Relaxed structures from a DFT study of AlEt3 adsorbed on bare cubic TaN(100), distorted

They can include metastable forms and reference structures, such as a clean host or a free molecule. Learned potentials proposed many of the starting structures, and made any amorphous part.

A slab (1 Al, 6 C, 15 H, 48 N and 48 Ta atoms), relaxed in r2SCAN+rVV10 with the first 32 atoms held:
118
Lattice="12.4087 0 0 0 12.4087 0 0 0 26" pbc="T T F"
N 0 0 5
N 3.102 0 5
N 6.204 0 5
N 9.306 0 5
Ta 1.551 1.551 5
Ta 4.653 1.551 5
Ta 7.755 1.551 5
Ta 10.858 1.551 5
N 0 3.102 5
N 3.102 3.102 5
N 6.204 3.102 5
N 9.306 3.102 5
Ta 1.551 4.653 5
Ta 4.653 4.653 5
Ta 7.755 4.653 5
Ta 10.858 4.653 5
N 0 6.204 5
N 3.102 6.204 5
N 6.204 6.204 5
N 9.306 6.204 5
Ta 1.551 7.755 5
Ta 4.653 7.755 5
Ta 7.755 7.755 5
Ta 10.858 7.755 5
N 0 9.306 5
N 3.102 9.306 5
N 6.204 9.306 5
N 9.306 9.306 5
Ta 1.551 10.858 5
Ta 4.653 10.858 5
Ta 7.755 10.858 5
Ta 10.858 10.858 5
N 4.638 1.365 7.136
N 10.838 1.364 7.126
N 1.602 1.715 7.098
N 7.812 1.724 7.105
Ta 3.281 3.105 7.145
Ta 9.5 3.107 7.145
N 1.597 4.49 7.095
N 7.806 4.483 7.102
N 4.644 4.841 7.136
N 10.847 4.844 7.124
N 4.641 7.57 7.136
N 10.843 7.568 7.142
N 1.602 7.924 7.098
N 7.801 7.931 7.101
Ta 3.29 9.306 7.133
Ta 9.497 9.305 7.122
N 1.598 10.688 7.101
N 7.799 10.681 7.101
N 4.641 11.044 7.137
N 10.842 11.044 7.14
Ta 0.145 0.009 7.219
Ta 2.92 0 7.168
Ta 6.343 0.001 7.195
Ta 6.133 3.102 7.206
Ta 12.371 3.102 7.218
Ta 0.149 6.197 7.22
Ta 2.921 6.202 7.168
Ta 6.345 6.206 7.199
Ta 9.126 6.209 7.159
Ta 6.12 9.306 7.213
Ta 12.329 9.306 7.211
Ta 9.123 12.403 7.157
Ta 7.652 1.631 9.22
Ta 10.966 1.642 9.227
Ta 4.81 1.656 9.238
Ta 4.803 4.554 9.237
Ta 7.649 4.575 9.221
Ta 10.963 4.563 9.228
Ta 1.44 7.849 9.218
Ta 7.657 7.82 9.215
Ta 4.794 7.857 9.239
Ta 10.996 7.861 9.246
Ta 1.442 10.772 9.217
Ta 4.792 10.756 9.239
Ta 7.656 10.794 9.213
Ta 10.994 10.752 9.243
N 9.299 0.003 9.309
Ta 1.44 1.632 9.318
Ta 1.447 4.569 9.324
N 3.114 6.208 9.275
N 9.301 6.202 9.312
N 3.106 12.398 9.276
N 3.162 3.098 9.39
N 9.316 3.099 9.419
N 3.135 9.307 9.416
N 9.335 9.307 9.408
N 12.369 6.218 9.54
N 12.367 12.397 9.541
N 6.19 6.207 9.562
N 6.189 12.407 9.558
N 6.234 3.103 9.934
N 0.02 9.308 9.941
N 6.24 9.307 9.9
N 12.257 3.099 10.116
H 2.395 0.888 11.182
H 2.054 5.635 11.163
Al 0.616 3.115 11.825
C 1.756 1.423 11.907
C 1.764 4.83 11.858
H 10.099 4.076 11.975
H 3.759 3.947 12.065
H 0.167 12.351 12.193
H 2.552 1.877 12.518
H 1.05 5.377 12.491
H 11.147 5.341 12.621
C 1.029 0.344 12.731
C 3.042 4.525 12.659
C 10.671 4.383 12.863
H 3.546 5.438 12.989
H 1.685 11.911 12.974
C 11.691 3.306 13.264
H 11.165 2.364 13.458
H 2.834 3.935 13.556
H 9.929 4.59 13.642
H 0.658 0.749 13.674
H 12.16 3.583 14.216

A slab (1 Al, 6 C, 15 H, 48 N and 48 Ta atoms), relaxed in r2SCAN+rVV10 with the first 32 atoms held:
118
Lattice="12.4087 0 0 0 12.4087 0 0 0 26" pbc="T T F"
N 0 0 5
N 3.102 0 5
N 6.204 0 5
N 9.306 0 5
Ta 1.551 1.551 5
Ta 4.653 1.551 5
Ta 7.755 1.551 5
Ta 10.858 1.551 5
N 0 3.102 5
N 3.102 3.102 5
N 6.204 3.102 5
N 9.306 3.102 5
Ta 1.551 4.653 5
Ta 4.653 4.653 5
Ta 7.755 4.653 5
Ta 10.858 4.653 5
N 0 6.204 5
N 3.102 6.204 5
N 6.204 6.204 5
N 9.306 6.204 5
Ta 1.551 7.755 5
Ta 4.653 7.755 5
Ta 7.755 7.755 5
Ta 10.858 7.755 5
N 0 9.306 5
N 3.102 9.306 5
N 6.204 9.306 5
N 9.306 9.306 5
Ta 1.551 10.858 5
Ta 4.653 10.858 5
Ta 7.755 10.858 5
Ta 10.858 10.858 5
N 4.608 1.366 7.099
N 10.852 1.38 7.142
N 1.596 1.736 7.097
N 7.767 1.716 7.145
Ta 9.449 3.1 7.111
N 1.591 4.462 7.098
N 7.76 4.481 7.143
N 4.602 4.838 7.096
N 10.851 4.823 7.147
Ta 9.164 6.197 7.117
N 4.598 7.567 7.095
N 10.842 7.588 7.147
N 1.594 7.947 7.1
N 7.77 7.921 7.14
Ta 9.45 9.319 7.111
N 1.593 10.671 7.098
N 7.759 10.686 7.147
N 4.611 11.039 7.101
N 10.861 11.031 7.142
Ta 9.172 12.402 7.11
Ta 0.153 0.001 7.2
Ta 3.323 3.1 7.162
Ta 6.048 3.11 7.206
Ta 12.321 3.101 7.231
Ta 0.148 6.206 7.199
Ta 2.886 6.204 7.172
Ta 6.256 6.202 7.235
Ta 3.322 9.308 7.164
Ta 6.049 9.293 7.205
Ta 12.321 9.307 7.231
Ta 2.89 12.407 7.158
Ta 6.295 12.406 7.234
Ta 4.781 1.444 9.219
Ta 7.633 1.431 9.243
Ta 1.424 1.619 9.219
Ta 10.98 1.664 9.24
Ta 10.985 4.535 9.245
Ta 1.423 4.575 9.221
Ta 7.64 4.768 9.241
Ta 7.639 7.643 9.235
Ta 1.422 7.834 9.222
Ta 10.983 7.872 9.244
Ta 10.979 10.745 9.239
Ta 1.427 10.792 9.22
Ta 4.781 10.958 9.22
Ta 7.633 10.975 9.245
N 3.116 3.094 9.309
N 9.312 3.106 9.342
Ta 4.773 4.741 9.312
N 3.048 6.206 9.336
N 9.308 6.207 9.345
Ta 4.773 7.669 9.298
N 3.12 9.31 9.319
N 9.312 9.303 9.342
N 3.066 -0.001 9.373
N 9.304 -0.001 9.354
N 6.257 3.083 9.517
N 12.368 6.205 9.548
N 6.259 9.322 9.523
N 12.369 0 9.556
N 0.023 3.093 9.917
N 0.024 9.316 9.912
N 6.196 12.407 9.943
N 6.31 6.217 10.139
H 4.454 3.558 11.2
H 4.522 8.764 11.222
H 2.284 5.065 11.626
H 2.322 7.377 11.723
C 4.381 4.445 11.849
Al 5.515 6.179 11.85
H 8.437 5.185 11.881
C 4.437 7.918 11.928
C 2.929 4.525 12.336
C 2.987 7.9 12.425
H 2.488 3.538 12.496
H 7.396 3.922 12.55
H 2.584 8.906 12.569
H 5.006 4.074 12.677
H 5.082 8.33 12.723
C 7.893 4.871 12.786
C 6.901 5.954 13.237
H 2.843 5.078 13.274
H 7.443 6.89 13.421
H 2.889 7.369 13.373
H 8.664 4.644 13.529
H 6.468 5.67 14.205

A slab (1 Al, 6 C, 15 H, 48 N and 48 Ta atoms), relaxed in r2SCAN+rVV10 with the first 32 atoms held:
118
Lattice="12.4087 0 0 0 12.4087 0 0 0 26" pbc="T T F"
N 0 0 5
N 3.102 0 5
N 6.204 0 5
N 9.306 0 5
Ta 1.551 1.551 5
Ta 4.653 1.551 5
Ta 7.755 1.551 5
Ta 10.858 1.551 5
N 0 3.102 5
N 3.102 3.102 5
N 6.204 3.102 5
N 9.306 3.102 5
Ta 1.551 4.653 5
Ta 4.653 4.653 5
Ta 7.755 4.653 5
Ta 10.858 4.653 5
N 0 6.204 5
N 3.102 6.204 5
N 6.204 6.204 5
N 9.306 6.204 5
Ta 1.551 7.755 5
Ta 4.653 7.755 5
Ta 7.755 7.755 5
Ta 10.858 7.755 5
N 0 9.306 5
N 3.102 9.306 5
N 6.204 9.306 5
N 9.306 9.306 5
Ta 1.551 10.858 5
Ta 4.653 10.858 5
Ta 7.755 10.858 5
Ta 10.858 10.858 5
Ta 9.164 0.012 7.109
N 4.612 1.365 7.098
N 10.85 1.387 7.144
N 1.594 1.738 7.097
N 7.753 1.724 7.144
Ta 9.439 3.103 7.112
N 1.596 4.469 7.104
N 7.755 4.481 7.143
N 4.607 4.84 7.099
N 10.846 4.822 7.147
Ta 9.16 6.195 7.11
N 4.607 7.566 7.101
N 10.847 7.587 7.133
N 1.6 7.942 7.1
N 7.769 7.925 7.145
Ta 9.45 9.309 7.115
N 1.6 10.679 7.102
N 7.769 10.689 7.144
N 4.611 11.048 7.094
N 10.848 11.03 7.137
Ta 2.881 0.001 7.161
Ta 6.293 0.001 7.232
Ta 3.316 3.101 7.16
Ta 6.049 3.103 7.2
Ta 12.319 3.104 7.234
Ta 0.155 6.213 7.207
Ta 2.879 6.204 7.165
Ta 6.289 6.205 7.229
Ta 3.312 9.309 7.173
Ta 6.057 9.305 7.194
Ta 12.361 9.314 7.244
Ta 0.156 12.4 7.21
Ta 7.636 1.44 9.238
Ta 4.776 1.487 9.218
Ta 1.425 1.629 9.219
Ta 10.98 1.665 9.244
Ta 1.421 4.544 9.224
Ta 10.982 4.532 9.246
Ta 4.78 4.721 9.22
Ta 7.634 4.769 9.239
Ta 7.63 7.643 9.242
Ta 4.784 7.679 9.219
Ta 10.96 7.858 9.229
Ta 10.962 10.746 9.232
Ta 4.792 10.928 9.212
Ta 7.638 10.969 9.239
N 3.083 0.009 9.31
N 3.087 6.201 9.316
N 9.301 6.207 9.343
Ta 1.426 7.849 9.315
N 3.167 9.304 9.337
Ta 1.432 10.76 9.349
N 9.302 12.406 9.343
N 3.138 3.103 9.37
N 9.31 3.101 9.353
N 9.297 9.305 9.35
N 12.351 0.004 9.525
N 12.357 6.188 9.528
N 6.246 9.308 9.548
N 6.245 3.103 9.556
N 6.178 0.004 9.894
N 0.01 3.095 9.94
N 6.18 6.199 9.915
N 12.242 9.297 10.148
H 1.857 6.792 11.218
H 2.886 11.194 11.353
H 1.483 0.733 11.705
H 3.818 8.457 11.795
Al 0.637 9.351 11.825
C 1.909 11.005 11.814
C 1.783 7.653 11.906
C 1.382 12.312 12.417
C 3.192 7.869 12.48
H 3.71 6.928 12.682
H 1.141 7.187 12.672
H 2.253 10.375 12.659
H 0.322 12.264 12.673
H 1.936 0.201 13.311
H 11.253 10.399 13.331
H 3.167 8.429 13.419
H 11.246 8.664 13.447
C 11.92 9.532 13.424
C 0.285 9.613 14.746
H 0.931 10.496 14.782
H 0.931 8.741 14.889
H 12.038 9.666 15.62

A slab (1 Al, 6 C, 15 H, 48 N and 48 Ta atoms), relaxed in r2SCAN+rVV10 with the first 32 atoms held:
118
Lattice="12.4087 0 0 0 12.4087 0 0 0 26" pbc="T T F"
N 0 0 5
N 3.102 0 5
N 6.204 0 5
N 9.306 0 5
Ta 1.551 1.551 5
Ta 4.653 1.551 5
Ta 7.755 1.551 5
Ta 10.858 1.551 5
N 0 3.102 5
N 3.102 3.102 5
N 6.204 3.102 5
N 9.306 3.102 5
Ta 1.551 4.653 5
Ta 4.653 4.653 5
Ta 7.755 4.653 5
Ta 10.858 4.653 5
N 0 6.204 5
N 3.102 6.204 5
N 6.204 6.204 5
N 9.306 6.204 5
Ta 1.551 7.755 5
Ta 4.653 7.755 5
Ta 7.755 7.755 5
Ta 10.858 7.755 5
N 0 9.306 5
N 3.102 9.306 5
N 6.204 9.306 5
N 9.306 9.306 5
Ta 1.551 10.858 5
Ta 4.653 10.858 5
Ta 7.755 10.858 5
Ta 10.858 10.858 5
Ta 9.164 0.004 7.115
N 4.614 1.388 7.1
N 10.859 1.375 7.123
N 7.758 1.723 7.139
N 1.52 1.765 7.072
Ta 9.444 3.098 7.124
N 1.531 4.452 7.077
N 7.764 4.478 7.141
N 4.603 4.82 7.101
N 10.842 4.838 7.119
Ta 9.153 6.204 7.114
N 4.604 7.564 7.096
N 10.844 7.591 7.148
N 1.626 7.934 7.098
N 7.777 7.933 7.136
Ta 9.469 9.312 7.105
N 1.634 10.689 7.103
N 7.776 10.687 7.137
N 4.603 11.052 7.103
Ta 2.899 0.053 7.174
Ta 3.27 3.1 7.192
Ta 6.03 3.104 7.188
Ta 0.146 6.211 7.219
Ta 2.891 6.164 7.156
Ta 6.293 6.207 7.214
Ta 3.339 9.309 7.155
Ta 6.072 9.307 7.183
Ta 12.338 9.307 7.218
N 10.853 11.03 7.152
Ta 0.155 12.406 7.223
Ta 6.295 12.404 7.221
Ta 12.272 3.114 7.282
Ta 4.838 1.41 9.228
Ta 7.645 1.434 9.235
Ta 1.475 1.462 9.247
Ta 10.921 1.643 9.22
Ta 10.914 4.556 9.214
Ta 4.839 4.786 9.23
Ta 7.639 4.772 9.237
Ta 7.638 7.645 9.24
Ta 4.784 7.674 9.218
Ta 1.431 7.838 9.217
Ta 10.985 7.879 9.248
Ta 1.431 10.745 9.222
Ta 10.992 10.736 9.25
Ta 4.782 10.934 9.223
Ta 7.645 10.966 9.238
Ta 1.433 4.719 9.268
N 3.096 6.235 9.346
N 3.146 9.3 9.348
N 9.316 9.31 9.345
N 3.145 3.113 9.411
N 9.283 3.097 9.373
N 9.295 6.216 9.356
N 3.104 12.361 9.386
N 9.304 12.398 9.363
N 6.24 3.098 9.493
N 12.322 6.238 9.54
N 6.249 9.307 9.543
N 12.338 12.376 9.547
N 0.04 3.087 9.617
N 6.219 6.233 9.969
N 0.02 9.301 9.964
N 6.219 12.385 9.959
H 1.447 0.655 11.243
Al 2.803 3.205 11.284
H 0.495 4.973 11.589
H 1.817 6.995 11.714
C 1.81 1.509 11.849
C 1.567 4.827 11.768
H 5.035 4.365 12.051
H 5.142 2.641 12.154
H 3.266 6.15 12.227
C 4.453 3.477 12.345
C 2.176 6.133 12.292
H 2.651 1.004 12.35
H 12.265 2.328 12.389
H 1.492 4.14 12.631
C 0.677 1.774 12.854
H 0.264 0.845 13.255
H 1.892 6.33 13.329
H 1.021 2.364 13.708
C 4.157 3.555 13.852
H 3.524 4.412 14.097
H 3.636 2.659 14.203
H 5.067 3.649 14.45

The free adsorbate (1 Al, 6 C and 15 H atoms), relaxed in r2SCAN+rVV10:
22
pbc="F F F"
Al 0.361 0.231 0.107
C -2.031 2.084 -0.092
C -0.51 1.992 0.069
H -2.386 3.118 -0.099
H -2.366 1.623 -1.023
H -2.554 1.57 0.717
H -0.2 2.517 0.984
H -0.018 2.564 -0.731
C 2.995 -1.159 0.214
C 2.293 0.184 0.457
H 2.918 -1.468 -0.832
H 4.06 -1.128 0.461
H 2.549 -1.959 0.809
H 2.446 0.495 1.5
H 2.783 0.975 -0.126
C -2.06 -1.511 -0.443
C -0.553 -1.486 -0.165
H -2.628 -1.053 0.369
H -2.311 -0.958 -1.35
H -2.442 -2.528 -0.57
H -0.017 -2.002 -0.975
H -0.328 -2.102 0.718

A slab (1 Al, 6 C, 15 H, 48 N and 48 Ta atoms), relaxed in rev-vdW-DF2 with the first 32 atoms held:
118
Lattice="12.4534 0 0 0 12.4534 0 0 0 26.0936" pbc="T T F"
N 0 0 5.018
N 3.113 0 5.018
N 6.226 0 5.018
N 9.339 0 5.018
Ta 1.557 1.557 5.018
Ta 4.67 1.557 5.018
Ta 7.783 1.557 5.018
Ta 10.897 1.557 5.018
N 0 3.113 5.018
N 3.113 3.113 5.018
N 6.226 3.113 5.018
N 9.339 3.113 5.018
Ta 1.557 4.67 5.018
Ta 4.67 4.67 5.018
Ta 7.783 4.67 5.018
Ta 10.897 4.67 5.018
N 0 6.226 5.018
N 3.113 6.226 5.018
N 6.226 6.226 5.018
N 9.339 6.226 5.018
Ta 1.557 7.783 5.018
Ta 4.67 7.783 5.018
Ta 7.783 7.783 5.018
Ta 10.897 7.783 5.018
N 0 9.339 5.018
N 3.113 9.339 5.018
N 6.226 9.339 5.018
N 9.339 9.339 5.018
Ta 1.557 10.897 5.018
Ta 4.67 10.897 5.018
Ta 7.783 10.897 5.018
Ta 10.897 10.897 5.018
N 4.646 1.387 7.14
N 1.579 1.735 7.149
N 1.577 4.483 7.147
N 4.63 4.84 7.127
N 4.628 7.612 7.128
N 1.579 7.969 7.148
N 1.578 10.716 7.15
N 4.648 11.065 7.141
Ta 0.128 0 7.245
Ta 2.942 -0.001 7.178
Ta 9.198 -0.001 7.156
N 10.89 1.387 7.159
N 7.79 1.724 7.17
Ta 3.307 3.113 7.185
Ta 6.085 3.126 7.239
Ta 9.483 3.106 7.161
N 7.793 4.5 7.161
N 10.881 4.836 7.161
Ta 0.122 6.227 7.242
Ta 2.94 6.225 7.199
Ta 6.276 6.226 7.245
Ta 9.188 6.225 7.163
N 10.88 7.616 7.163
N 7.796 7.95 7.163
Ta 3.307 9.341 7.186
Ta 6.087 9.324 7.238
Ta 9.484 9.347 7.16
N 7.789 10.728 7.17
N 10.891 11.066 7.158
Ta 6.324 -0.001 7.257
Ta 12.347 3.11 7.256
Ta 12.347 9.341 7.256
Ta 1.462 1.53 9.266
Ta 4.769 1.471 9.261
Ta 7.681 1.46 9.283
Ta 10.983 1.613 9.266
N 3.12 3.109 9.343
Ta 10.981 4.606 9.266
Ta 1.453 4.684 9.259
Ta 7.682 4.771 9.273
Ta 7.681 7.686 9.273
Ta 1.452 7.768 9.26
Ta 10.979 7.845 9.267
N 3.122 9.343 9.348
Ta 10.983 10.839 9.265
Ta 1.462 10.922 9.266
Ta 4.769 10.979 9.261
Ta 7.682 10.994 9.283
N 9.342 -0.001 9.426
N 9.336 3.115 9.395
Ta 4.765 4.747 9.359
N 3.055 6.228 9.437
N 9.347 6.228 9.42
Ta 4.766 7.707 9.352
N 9.336 9.338 9.394
N 3.078 -0.001 9.467
N 6.266 3.097 9.55
N 6.266 9.355 9.554
N 12.409 -0.001 9.677
N 0.039 3.107 9.724
N 12.402 6.226 9.66
N 0.039 9.345 9.723
N 6.217 -0.001 9.881
N 6.346 6.231 10.146
H 4.432 3.574 11.216
H 4.455 8.829 11.227
C 4.461 4.447 11.903
H 2.336 5.03 11.871
Al 5.559 6.215 11.876
C 4.494 7.981 11.947
H 2.362 7.437 11.952
H 8.462 5.149 12.1
C 3.064 4.532 12.539
H 5.174 4.03 12.644
C 3.106 7.928 12.606
H 5.223 8.424 12.659
H 2.659 3.536 12.779
H 2.721 8.933 12.841
H 7.46 3.991 12.997
C 7.931 4.987 13.059
C 6.904 6.1 13.326
H 7.426 7.071 13.416
H 3.069 5.117 13.471
H 3.116 7.354 13.544
H 8.714 4.921 13.833
H 6.423 5.933 14.308

A slab (1 Al, 6 C, 15 H, 48 N and 48 Ta atoms), relaxed in vdW-DF2 with the first 32 atoms held:
118
Lattice="12.7711 0 0 0 12.7711 0 0 0 26.7592" pbc="T T F"
N 0 0 5.146
N 3.193 0 5.146
N 6.385 0 5.146
N 9.578 0 5.146
Ta 1.596 1.596 5.146
Ta 4.789 1.596 5.146
Ta 7.981 1.596 5.146
Ta 11.175 1.596 5.146
N 0 3.193 5.146
N 3.193 3.193 5.146
N 6.385 3.193 5.146
N 9.578 3.193 5.146
Ta 1.596 4.789 5.146
Ta 4.789 4.789 5.146
Ta 7.981 4.789 5.146
Ta 11.175 4.789 5.146
N 0 6.385 5.146
N 3.193 6.385 5.146
N 6.385 6.385 5.146
N 9.578 6.385 5.146
Ta 1.596 7.981 5.146
Ta 4.789 7.981 5.146
Ta 7.981 7.981 5.146
Ta 11.175 7.981 5.146
N 0 9.578 5.146
N 3.193 9.578 5.146
N 6.385 9.578 5.146
N 9.578 9.578 5.146
Ta 1.596 11.175 5.146
Ta 4.789 11.175 5.146
Ta 7.981 11.175 5.146
Ta 11.175 11.175 5.146
N 4.731 1.399 7.321
N 1.659 1.804 7.319
Ta 9.667 3.303 7.323
N 1.641 4.621 7.323
N 4.735 4.962 7.319
Ta 9.499 6.265 7.33
N 4.726 7.764 7.31
N 1.658 8.186 7.321
Ta 9.652 9.726 7.33
N 1.647 11.007 7.327
N 4.741 11.339 7.328
Ta 9.513 12.632 7.333
Ta 0.189 0.033 7.408
Ta 2.955 0.014 7.378
N 11.128 1.483 7.354
N 8.037 1.684 7.356
Ta 3.437 3.182 7.382
Ta 6.201 3.171 7.425
N 7.906 4.617 7.386
N 11.252 4.957 7.388
Ta 0.177 6.419 7.407
Ta 2.949 6.398 7.394
N 11.114 7.891 7.354
N 8.036 8.091 7.351
Ta 6.2 9.54 7.42
Ta 3.435 9.565 7.38
N 7.883 11.017 7.385
N 11.283 11.335 7.375
Ta 12.715 3.205 7.501
Ta 6.414 6.36 7.5
Ta 12.725 9.591 7.508
Ta 6.438 12.753 7.512
Ta 4.952 1.445 9.544
Ta 7.85 1.434 9.543
Ta 1.439 1.724 9.545
Ta 11.317 1.747 9.54
Ta 1.435 4.694 9.539
Ta 7.845 7.827 9.522
Ta 1.428 8.109 9.545
Ta 11.307 8.142 9.541
Ta 1.447 11.079 9.55
Ta 4.941 11.283 9.547
N 3.18 3.202 9.557
N 9.61 3.191 9.591
Ta 11.317 4.649 9.572
Ta 4.924 4.886 9.612
Ta 7.838 4.919 9.553
N 3.159 6.381 9.587
N 9.548 6.383 9.596
Ta 4.927 7.865 9.569
N 3.188 9.579 9.567
N 9.598 9.577 9.595
Ta 11.312 11.046 9.564
Ta 7.844 11.304 9.575
N 3.187 12.767 9.592
N 9.563 12.765 9.606
N 12.738 0.016 9.796
N 6.448 3.154 9.781
N 12.718 6.406 9.789
N 6.442 9.573 9.78
N 0.015 3.197 10.295
N 0.013 9.593 10.288
N 6.38 12.756 10.304
N 6.483 6.394 10.497
H 4.488 3.82 11.563
H 4.463 8.737 11.602
C 4.602 4.609 12.325
H 2.517 5.332 12.324
Al 5.779 6.343 12.309
H 8.64 5.011 12.36
C 4.794 8.134 12.472
H 5.597 8.771 12.872
H 5.261 4.073 13.025
C 3.197 4.766 12.971
H 2.706 7.674 13.006
H 2.729 3.798 13.173
H 7.641 3.961 13.366
C 8.175 4.917 13.355
C 3.576 8.173 13.44
C 7.234 6.113 13.656
H 7.83 7.036 13.7
H 3.28 9.199 13.68
H 3.249 5.309 13.918
H 9.004 4.832 14.066
H 3.801 7.668 14.384
H 6.816 5.99 14.665

A slab (48 N and 48 Ta atoms), relaxed in vdW-DF2 with the first 32 atoms held:
96
Lattice="12.7711 0 0 0 12.7711 0 0 0 26.7592" pbc="T T F"
N 0 0 5.146
N 3.193 0 5.146
N 6.385 0 5.146
N 9.578 0 5.146
Ta 1.596 1.596 5.146
Ta 4.789 1.596 5.146
Ta 7.981 1.596 5.146
Ta 11.175 1.596 5.146
N 0 3.193 5.146
N 3.193 3.193 5.146
N 6.385 3.193 5.146
N 9.578 3.193 5.146
Ta 1.596 4.789 5.146
Ta 4.789 4.789 5.146
Ta 7.981 4.789 5.146
Ta 11.175 4.789 5.146
N 0 6.385 5.146
N 3.193 6.385 5.146
N 6.385 6.385 5.146
N 9.578 6.385 5.146
Ta 1.596 7.981 5.146
Ta 4.789 7.981 5.146
Ta 7.981 7.981 5.146
Ta 11.175 7.981 5.146
N 0 9.578 5.146
N 3.193 9.578 5.146
N 6.385 9.578 5.146
N 9.578 9.578 5.146
Ta 1.596 11.175 5.146
Ta 4.789 11.175 5.146
Ta 7.981 11.175 5.146
Ta 11.175 11.175 5.146
N 4.725 1.391 7.324
N 1.658 1.805 7.323
Ta 9.657 3.317 7.331
N 1.647 4.621 7.33
N 4.739 4.957 7.33
Ta 9.501 6.263 7.331
N 4.728 7.774 7.323
N 1.66 8.188 7.324
Ta 9.65 9.713 7.333
N 1.648 11.005 7.329
N 4.738 11.345 7.331
Ta 9.509 12.639 7.333
Ta 0.184 0.032 7.408
Ta 2.951 0.014 7.378
N 11.124 1.492 7.355
N 8.038 1.694 7.356
Ta 3.433 3.18 7.377
Ta 6.205 3.162 7.407
N 7.897 4.622 7.388
N 11.26 4.957 7.389
Ta 0.182 6.418 7.408
Ta 2.952 6.398 7.377
N 11.12 7.886 7.354
N 8.035 8.087 7.353
Ta 6.202 9.547 7.407
Ta 3.435 9.566 7.378
N 7.888 11.015 7.384
N 11.27 11.336 7.387
Ta 12.718 3.21 7.507
Ta 6.437 6.369 7.506
Ta 12.723 9.593 7.509
Ta 6.434 12.758 7.509
Ta 7.839 1.439 9.543
Ta 4.941 1.467 9.547
Ta 1.446 1.727 9.545
Ta 11.32 1.754 9.543
Ta 1.453 4.691 9.549
Ta 7.838 7.826 9.541
Ta 4.94 7.853 9.545
Ta 1.446 8.112 9.546
Ta 11.317 8.142 9.543
Ta 1.453 11.076 9.55
N 3.203 3.198 9.589
N 9.613 3.197 9.601
Ta 11.322 4.653 9.576
Ta 4.935 4.891 9.551
Ta 7.835 4.926 9.574
N 3.184 6.381 9.592
N 9.543 6.383 9.6
N 3.204 9.582 9.591
N 9.61 9.582 9.601
Ta 11.322 11.04 9.575
Ta 4.933 11.275 9.55
Ta 7.837 11.31 9.573
N 3.183 12.768 9.593
N 9.547 12.769 9.601
N 12.735 0.018 9.794
N 6.423 3.175 9.792
N 12.733 6.405 9.792
N 6.422 9.562 9.79
N 0.02 3.203 10.294
N 6.369 6.378 10.296
N 0.02 9.588 10.295
N 6.367 12.761 10.295
